Relaxed structures from a DFT study of the aqueous equilibrium [Ta(C6H4O2)(OH)3(H2O)] + C6H6O2 ⇌ [Ta(C6H4O2)2(OH)(H2O)2] + H2O; ligand, in any protonation state: catecholate

They can include metastable forms and fragments. Learned potentials proposed many of the starting structures.

A dissolved species (12 C, 15 H, 8 O and 1 Ta atoms, singlet), relaxed in B3LYP-D4 in a continuum of water:
36
pbc="F F F"
Ta -1.04 -0.389 -0.881
O -1.92 1.226 -0.302
C -1.905 2.394 0.376
C -2.789 2.6 1.443
C -2.791 3.811 2.14
C -1.901 4.825 1.766
C -1.015 4.625 0.704
C -1.002 3.415 -0.001
O -0.131 3.273 -1.033
H -3.474 1.792 1.71
H -3.485 3.96 2.97
H -1.894 5.777 2.302
H -0.315 5.408 0.403
O 0.159 -1.869 -1.188
C 1.268 -2.574 -0.884
C 2.283 -2.74 -1.834
C 3.428 -3.48 -1.527
C 3.559 -4.057 -0.259
C 2.551 -3.894 0.695
C 1.399 -3.155 0.4
O 0.442 -3.029 1.356
H 2.152 -2.28 -2.816
H 4.213 -3.603 -2.277
H 4.449 -4.639 -0.007
H 2.641 -4.339 1.689
O 0.075 0.79 -2.049
O -1.6 -1.35 0.78
O -2.421 -0.925 -2.109
O 0.579 0.297 0.621
H -0.1 2.351 -1.403
H -2.383 -1.737 -2.639
H 1.404 0.638 0.239
H 0.839 -0.355 1.293
H -1.934 -0.851 1.54
H 0.968 0.517 -2.306
H -0.309 -2.435 1.091

A dissolved species (12 C, 15 H, 8 O and 1 Ta atoms, singlet), relaxed in B3LYP-D4 in a continuum of water:
36
pbc="F F F"
Ta -1.505 0.916 -0.396
O -1.674 1.164 1.62
C -0.585 1.512 2.341
C -0.543 1.659 3.725
C 0.675 2.023 4.324
C 1.818 2.233 3.545
C 1.774 2.086 2.148
C 0.564 1.726 1.555
O 0.35 1.543 0.24
H -1.443 1.489 4.322
H 0.726 2.141 5.409
H 2.76 2.514 4.024
H 2.66 2.247 1.53
O -1.155 -2.184 -2.722
C -0.004 -2.415 -2.01
C 0.998 -3.273 -2.466
C 2.151 -3.476 -1.7
C 2.302 -2.817 -0.476
C 1.299 -1.956 -0.018
C 0.138 -1.748 -0.774
O -0.836 -0.931 -0.341
H 0.865 -3.779 -3.426
H 2.929 -4.15 -2.065
H 3.201 -2.97 0.126
H 1.396 -1.43 0.934
O -3.401 0.513 -0.03
O -0.023 0.973 -2.165
O -2.437 0.19 -2.372
O -1.915 2.721 -1.033
H -1.272 3.289 -1.481
H -1.141 -2.66 -3.568
H -0.333 1.423 -2.969
H -3.385 0.034 -2.231
H 0.78 1.439 -1.875
H -3.691 0.642 0.885
H -2.044 -0.688 -2.61

A dissolved species (12 C, 13 H, 7 O and 1 Ta atoms, singlet), relaxed in B3LYP-D4 in a continuum of water:
33
pbc="F F F"
Ta 0.25 -0.524 -0.325
O 0.58 0.35 1.481
C 1.84 0.658 1.855
C 2.213 1.202 3.083
C 3.572 1.474 3.308
C 4.528 1.209 2.319
C 4.15 0.663 1.082
C 2.801 0.387 0.862
O 2.274 -0.141 -0.259
H 1.457 1.406 3.845
H 3.883 1.897 4.266
H 5.582 1.427 2.51
H 4.888 0.451 0.303
O -1.131 -1.079 -1.751
C -2.441 -0.896 -1.501
C -3.493 -1.22 -2.357
C -4.806 -0.958 -1.932
C -5.053 -0.381 -0.68
C -3.992 -0.05 0.179
C -2.69 -0.314 -0.243
O -1.567 -0.054 0.461
H -3.289 -1.67 -3.332
H -5.643 -1.209 -2.589
H -6.08 -0.184 -0.365
H -4.171 0.402 1.158
O 0.189 1.489 -1.301
O 1.256 -1.137 -2.228
O 0.401 -2.336 0.313
H 0.713 -1.078 -3.032
H 1.149 -2.608 0.868
H 1.013 1.88 -1.636
H 2.117 -0.718 -2.399
H -0.5 1.664 -1.965

A dissolved species (12 C, 11 H, 6 O and 1 Ta atoms, singlet), relaxed in B3LYP-D4 in a continuum of water:
30
pbc="F F F"
Ta -0.129 -1.373 -0.284
O -0.118 -0.3 1.419
C 1.072 -0.053 2.015
C 1.265 0.7 3.171
C 2.577 0.877 3.641
C 3.664 0.308 2.968
C 3.469 -0.455 1.805
C 2.169 -0.632 1.339
O 1.807 -1.356 0.252
H 0.41 1.141 3.687
H 2.746 1.468 4.544
H 4.678 0.457 3.348
H 4.308 -0.906 1.271
O -1.987 -0.77 -0.765
C -2.108 0.272 -1.625
C -3.301 0.853 -2.045
C -3.24 1.92 -2.958
C -2.011 2.387 -3.434
C -0.806 1.802 -3.008
C -0.869 0.747 -2.104
O 0.199 0.079 -1.592
H -4.256 0.479 -1.668
H -4.168 2.387 -3.298
H -1.981 3.218 -4.143
H 0.161 2.158 -3.37
O 0.204 -2.907 -1.386
O -1.153 -2.792 1.015
H 0.707 -3.717 -1.214
H -1.667 -3.521 0.625
H -1.641 -2.471 1.793

A dissolved species with 12 outer waters (12 C, 37 H, 19 O and 1 Ta atoms, singlet), relaxed in B3LYP-D4 in a continuum of water:
69
pbc="F F F"
Ta -0.391 -0.644 0.754
O -0.199 0.192 2.6
C 1.013 0.527 3.079
C 1.262 1.146 4.304
C 2.592 1.443 4.645
C 3.642 1.128 3.774
C 3.39 0.504 2.54
C 2.069 0.207 2.206
O 1.658 -0.391 1.074
H 0.433 1.389 4.974
H 2.805 1.929 5.601
H 4.67 1.369 4.054
H 4.2 0.254 1.852
O -1.727 -1.183 -0.745
C -3.033 -0.887 -0.609
C -4.031 -1.138 -1.551
C -5.348 -0.75 -1.251
C -5.65 -0.123 -0.036
C -4.642 0.133 0.909
C -3.337 -0.254 0.609
O -2.261 -0.064 1.4
H -3.784 -1.628 -2.495
H -6.142 -0.941 -1.977
H -6.679 0.173 0.183
H -4.865 0.624 1.859
O -0.272 1.343 -0.108
O 0.753 -1.209 -1.008
O -0.388 -2.461 1.416
H 0.286 -1.46 -1.84
H 0.263 -2.706 2.128
H 0.624 1.778 -0.209
H 1.582 -0.698 -1.256
H -0.807 1.53 -0.936
O -0.737 -2.065 -3.142
H -0.409 -2.999 -3.076
H -1.364 -1.937 -2.398
O -2.418 2.419 2.657
H -2.31 1.527 2.255
H -1.567 2.584 3.091
O 1.596 -3.093 3.167
H 1.753 -2.314 3.723
H 2.269 -3.025 2.451
O -0.081 0.429 -4.081
H 0.832 0.606 -3.802
H -0.242 -0.51 -3.828
O 3.052 -2.73 0.823
H 2.643 -1.833 0.766
H 4.006 -2.599 0.72
O -1.606 1.809 -2.332
H -2.499 1.43 -2.32
H -1.095 1.295 -3.015
O 2.098 2.464 -0.424
H 1.975 3.339 -0.887
H 2.556 2.647 0.411
O 0.252 -4.568 -2.766
H 0.575 -4.51 -1.828
H 1.045 -4.742 -3.296
O 2.874 0.182 -1.717
H 2.911 0.333 -2.673
H 2.677 1.064 -1.317
O 1.608 4.718 -1.792
H 1.7 5.529 -1.268
H 0.646 4.67 -2.03
O -1.04 4.499 -2.43
H -1.305 3.548 -2.447
H -1.244 4.835 -3.316
O 0.988 -4.392 -0.149
H 1.837 -3.938 0.038
H 0.339 -3.803 0.292

A dissolved species with 12 outer waters (12 C, 37 H, 19 O and 1 Ta atoms, singlet), relaxed in B3LYP-D4 in a continuum of water:
69
pbc="F F F"
Ta -0.635 0.311 0.504
O -0.257 1.276 2.25
C 0.994 1.648 2.58
C 1.357 2.358 3.723
C 2.711 2.681 3.905
C 3.671 2.303 2.957
C 3.302 1.59 1.804
C 1.957 1.265 1.63
O 1.431 0.594 0.589
H 0.597 2.651 4.452
H 3.016 3.237 4.795
H 4.72 2.565 3.112
H 4.041 1.294 1.057
O -2.134 -0.304 -0.801
C -3.423 -0.052 -0.497
C -4.526 -0.337 -1.303
C -5.805 -0.01 -0.827
C -5.971 0.592 0.426
C -4.859 0.886 1.233
C -3.59 0.56 0.757
O -2.427 0.791 1.4
H -4.386 -0.803 -2.281
H -6.679 -0.228 -1.445
H -6.973 0.841 0.783
H -4.975 1.358 2.211
O -0.733 2.258 -0.484
O 0.288 -0.212 -1.402
O -0.45 -1.501 1.143
H -0.244 -0.259 -2.238
H 0.32 -1.849 1.66
H 0.153 2.707 -0.639
H 1.152 0.222 -1.642
H -1.201 2.247 -1.373
O -0.164 -3.656 -0.702
H 0.658 -3.421 -1.201
H -0.326 -2.88 -0.121
O -1.95 2.121 -2.839
H -1.68 1.263 -3.235
H -1.654 2.796 -3.468
O 2.52 1.037 -2.238
H 2.576 1.087 -3.204
H 3.381 0.641 -1.937
O 0.956 -5.16 1.309
H 0.267 -5.645 1.788
H 0.489 -4.725 0.552
O -2.645 3.141 2.899
H -1.764 3.396 3.208
H -2.492 2.302 2.408
O -2.079 -2.535 -2.432
H -1.405 -3.095 -1.99
H -2.158 -1.78 -1.804
O 1.634 3.336 -0.999
H 2.048 2.558 -1.444
H 2.13 3.439 -0.171
O 1.677 -2.741 2.319
H 1.445 -3.68 2.096
H 1.882 -2.724 3.266
O 4.795 -0.106 -1.268
H 5.271 -0.641 -1.921
H 4.348 -0.755 -0.678
O 3.005 -1.571 0.193
H 2.418 -0.777 0.241
H 2.748 -2.083 0.991
O 2.153 -2.944 -1.994
H 2.502 -2.42 -1.226
H 1.916 -2.278 -2.657
O -1.049 -0.387 -3.746
H -0.473 -0.516 -4.514
H -1.421 -1.275 -3.518

A dissolved species with 12 outer waters (12 C, 35 H, 18 O and 1 Ta atoms, singlet), relaxed in B3LYP-D4 in a continuum of water:
66
pbc="F F F"
Ta 0.315 0.543 -1.265
O 0.261 1.669 0.445
C 1.413 1.822 1.133
C 1.558 2.511 2.336
C 2.831 2.56 2.929
C 3.927 1.931 2.328
C 3.779 1.235 1.117
C 2.518 1.184 0.531
O 2.206 0.519 -0.607
H 0.694 2.993 2.799
H 2.961 3.096 3.873
H 4.91 1.979 2.803
H 4.624 0.733 0.641
O -1.567 1.174 -1.72
C -1.683 2.275 -2.502
C -2.872 2.915 -2.838
C -2.81 4.046 -3.671
C -1.583 4.517 -4.149
C -0.382 3.874 -3.804
C -0.445 2.757 -2.977
O 0.619 2.035 -2.54
H -3.825 2.538 -2.46
H -3.734 4.56 -3.946
H -1.552 5.397 -4.795
H 0.583 4.235 -4.166
O 0.691 -0.926 -2.44
O -0.668 -0.858 -0.065
H 0.99 -1.819 -2.103
H -1.075 -1.704 -0.433
H -1.036 -0.679 0.862
O -1.747 -1.854 -3.567
H -2.391 -1.129 -3.568
H -0.897 -1.429 -3.32
O -3.384 1.432 1.69
H -2.873 2.215 1.374
H -3.654 0.967 0.864
O 2.281 -2.468 1.072
H 2.431 -3.241 1.665
H 1.831 -1.812 1.647
O -3.848 0.057 -0.702
H -3.648 -0.877 -0.541
H -3.025 0.42 -1.11
O 1.224 -3.277 -1.277
H 1.569 -2.975 -0.392
H 0.272 -3.452 -1.136
O 2.629 -4.518 2.929
H 2.254 -3.978 3.67
H 1.994 -5.239 2.797
O -1.608 -3.043 -1.13
H -2.408 -3.452 -0.769
H -1.834 -2.719 -2.04
O 2.637 -5.529 -2.039
H 2.378 -6.235 -1.429
H 2.11 -4.746 -1.75
O -1.769 3.487 0.759
H -2.05 3.746 -0.132
H -1.006 2.878 0.615
O -1.572 -0.411 2.322
H -2.242 0.322 2.182
H -2.077 -1.166 2.661
O 1.096 -0.786 3.019
H 0.158 -0.563 2.831
H 1.542 0.07 3.121
O 1.685 -2.768 4.823
H 0.882 -3.019 5.303
H 1.415 -2.019 4.238

A dissolved species with 12 outer waters (12 C, 35 H, 18 O and 1 Ta atoms, singlet), relaxed in B3LYP-D4 in a continuum of water:
66
pbc="F F F"
Ta 0.666 0.539 0.385
O -0.048 1.6 1.981
C 0.829 1.92 2.964
C 0.535 2.649 4.114
C 1.572 2.909 5.025
C 2.871 2.447 4.786
C 3.167 1.709 3.628
C 2.139 1.449 2.726
O 2.259 0.735 1.58
H -0.48 3.008 4.291
H 1.356 3.482 5.931
H 3.666 2.66 5.505
H 4.175 1.341 3.429
O -0.995 0.976 -0.711
C -0.891 1.958 -1.639
C -1.888 2.344 -2.53
C -1.599 3.356 -3.461
C -0.339 3.966 -3.488
C 0.665 3.58 -2.583
C 0.378 2.575 -1.665
O 1.239 2.077 -0.745
H -2.864 1.857 -2.505
H -2.369 3.667 -4.171
H -0.13 4.75 -4.219
H 1.654 4.044 -2.597
O 1.577 -0.783 -0.663
O -0.466 -1.023 1.154
H 1.856 -1.733 -0.568
H -0.464 -1.939 0.695
H -1.392 -0.91 1.585
O 2.107 -3.389 -0.829
H 2.856 -3.847 -0.419
H 2.31 -3.316 -1.798
O -1.707 -4.686 2.139
H -1.238 -4.253 1.386
H -1.057 -5.285 2.535
O -2.821 -0.835 2.12
H -2.905 0.076 2.495
H -2.906 -1.502 2.849
O -2.685 1.803 2.759
H -1.755 1.823 2.431
H -3.19 2.327 2.119
O 2.403 -2.791 -3.473
H 2.955 -1.988 -3.402
H 1.493 -2.414 -3.485
O -3.324 -0.542 -0.624
H -3.331 -0.769 0.329
H -2.539 0.044 -0.702
O -2.159 -2.65 -1.991
H -2.651 -1.937 -1.515
H -1.479 -2.163 -2.51
O -0.528 -3.337 0.044
H -1.121 -3.184 -0.744
H 0.376 -3.505 -0.305
O 3.11 -0.013 -2.891
H 3.864 0.548 -2.656
H 2.632 -0.179 -2.047
O 1.023 0.768 -4.551
H 0.7 1.647 -4.297
H 1.832 0.63 -4.005
O -2.881 -2.908 3.866
H -2.415 -3.565 3.289
H -2.294 -2.779 4.626
O 0.024 -1.358 -3.083
H 0.195 -0.58 -3.663
H 0.426 -1.104 -2.229

A dissolved species with 12 outer waters (12 C, 39 H, 20 O and 1 Ta atoms, singlet), relaxed in B3LYP-D4 in a continuum of water:
72
pbc="F F F"
Ta -0.373 0.854 0.465
O -0.399 1.329 2.439
C 0.692 1.856 3.029
C 0.837 2.105 4.392
C 2.049 2.651 4.847
C 3.084 2.938 3.949
C 2.934 2.69 2.574
C 1.73 2.149 2.125
O 1.419 1.853 0.848
H 0.021 1.873 5.081
H 2.182 2.85 5.913
H 4.022 3.36 4.318
H 3.736 2.909 1.867
O -0.06 -2.576 -1.157
C 1.252 -2.51 -0.787
C 2.25 -3.291 -1.375
C 3.578 -3.171 -0.95
C 3.911 -2.272 0.069
C 2.914 -1.488 0.66
C 1.584 -1.595 0.236
O 0.615 -0.84 0.786
H 1.977 -3.991 -2.169
H 4.35 -3.787 -1.417
H 4.946 -2.181 0.408
H 3.149 -0.777 1.456
O -2.122 0.151 1.128
O 0.844 0.752 -1.379
O -1.415 -0.228 -1.292
O -1.116 2.468 -0.33
H -0.62 3.107 -0.899
H -0.284 -3.326 -1.787
H 0.478 1.121 -2.23
H -2.37 -0.371 -1.163
H 1.83 0.825 -1.409
H -2.271 0.157 2.099
H -0.996 -1.119 -1.376
O -4.593 -1.697 -2.544
H -4.054 -1.382 -3.285
H -4.464 -1.024 -1.831
O 0.294 4.094 -2.018
H 1.227 3.971 -1.693
H 0.153 5.048 -2.113
O 2.676 3.467 -0.933
H 2.227 2.902 -0.255
H 3.178 2.811 -1.447
O -2.099 -2.701 0.802
H -1.311 -2.738 0.22
H -2.257 -1.734 0.884
O -0.458 -2.172 3.085
H -1.062 -2.614 2.452
H 0.06 -1.597 2.486
O 3.537 0.768 -1.717
H 3.709 0.441 -2.614
H 3.826 0.046 -1.132
O -3.433 -3.914 -1.371
H -3.864 -3.156 -1.836
H -3.071 -3.51 -0.55
O -4.27 0.148 -0.546
H -4.151 1.054 -0.92
H -3.622 0.12 0.198
O -3.607 2.67 -1.456
H -2.701 2.612 -1.061
H -3.459 2.688 -2.413
O -2.475 -0.41 3.89
H -1.749 -1.058 3.724
H -3.268 -0.954 4.007
O -1.082 -4.485 -2.615
H -1.99 -4.317 -2.241
H -1.152 -4.289 -3.562
O -0.048 1.906 -3.61
H -0.017 2.804 -3.202
H -0.989 1.726 -3.754

A dissolved species with 12 outer waters (12 C, 39 H, 20 O and 1 Ta atoms, singlet), relaxed in B3LYP-D4 in a continuum of water:
72
pbc="F F F"
Ta -1.219 0.555 1.645
O -1.034 0.973 3.637
C 0.18 1.23 4.166
C 0.449 1.431 5.519
C 1.775 1.686 5.908
C 2.8 1.738 4.957
C 2.526 1.538 3.593
C 1.21 1.286 3.209
O 0.779 1.076 1.951
H -0.361 1.385 6.251
H 2.004 1.843 6.965
H 3.828 1.935 5.273
H 3.32 1.575 2.843
O -1.16 -2.644 -0.494
C 0.078 -2.774 0.071
C 1.084 -3.543 -0.521
C 2.347 -3.638 0.076
C 2.604 -2.974 1.28
C 1.598 -2.211 1.882
C 0.334 -2.1 1.288
O -0.621 -1.326 1.84
H 0.872 -4.058 -1.46
H 3.125 -4.238 -0.402
H 3.586 -3.046 1.752
H 1.779 -1.674 2.815
O -3.058 0.43 2.39
O -0.13 0.267 -0.291
O -2.525 -0.397 0.034
O -1.529 2.324 0.868
H -0.869 2.743 0.269
H -1.113 -2.759 -1.491
H -0.441 0.696 -1.135
H -3.463 -0.654 0.268
H 0.818 0.479 -0.239
H -3.08 0.651 3.334
H -2.065 -1.242 -0.223
O 2.607 -0.942 -5.588
H 2.688 -0.143 -6.13
H 3.387 -0.921 -4.978
O -5.327 1.542 1.293
H -4.528 1.214 1.771
H -4.936 2.119 0.595
O 2.454 1.647 -0.134
H 2.038 1.508 0.748
H 1.891 2.344 -0.536
O 0.852 -0.759 -3.472
H 1.521 -0.769 -2.745
H 1.39 -0.799 -4.3
O -0.63 1.377 -2.673
H -0.129 0.651 -3.12
H -1.59 1.193 -2.79
O 2.854 -0.69 -1.552
H 2.782 0.147 -1.032
H 2.802 -1.414 -0.905
O 0.337 3.308 -0.988
H -0.002 2.754 -1.729
H 0.309 4.224 -1.303
O -3.832 3 -0.56
H -3.774 2.361 -1.3
H -3.023 2.807 -0.032
O -3.285 0.875 -2.344
H -3.888 0.32 -2.86
H -3.047 0.346 -1.548
O -5.11 -1.019 0.369
H -5.391 -0.099 0.604
H -5.475 -1.183 -0.514
O 4.583 -0.877 -3.683
H 5.106 -1.688 -3.6
H 4.033 -0.838 -2.864
O -1.042 -2.662 -3.117
H -0.319 -2.003 -3.293
H -0.736 -3.491 -3.515
